Relaxed structures: Cu9Al4 with Ni on 8 of 36 Cu sites

The cell and atoms relaxed within their starting symmetry. The learned potential PET-MAD chose the sites of any additives.

The crystal (Al16Cu28Ni8), relaxed in r2SCAN:
{"group": "Cmm2", "cell": {"a": 12.091, "b": 12.128, "c": 8.561}, "sites": [["Al", "4d", 0.1208, 0, 0.1153], ["Al", "4d", 0.1822, 0, 0.5363], ["Al", "4e", 0, 0.1162, 0.8784], ["Al", "4e", 0, 0.1782, 0.475], ["Al", "8f", 0.1482, 0.3253, 0.1795], ["Al", "8f", 0.1758, 0.3586, 0.8191], ["Cu", "2b", 0, 0.5, 0.1452], ["Cu", "2b", 0, 0.5, 0.8542], ["Cu", "4d", 0.1081, 0.5, 0.607], ["Cu", "4d", 0.1742, 0.5, 0.3267], ["Cu", "4d", 0.1847, 0.5, 0.0301], ["Cu", "4e", 0, 0.1721, 0.1719], ["Cu", "4e", 0, 0.3143, 0.9699], ["Cu", "4e", 0, 0.3268, 0.674], ["Cu", "4e", 0, 0.3889, 0.3878], ["Cu", "8f", 0.1436, 0.174, 0.6877], ["Cu", "8f", 0.1708, 0.1407, 0.317], ["Cu", "8f", 0.1766, 0.322, 0.4986], ["Ni", "2a", 0, 0, 0.3468], ["Ni", "2a", 0, 0, 0.6462], ["Ni", "4d", 0.1702, 0, 0.8298], ["Ni", "8f", 0.1741, 0.1762, 0.9988]]}
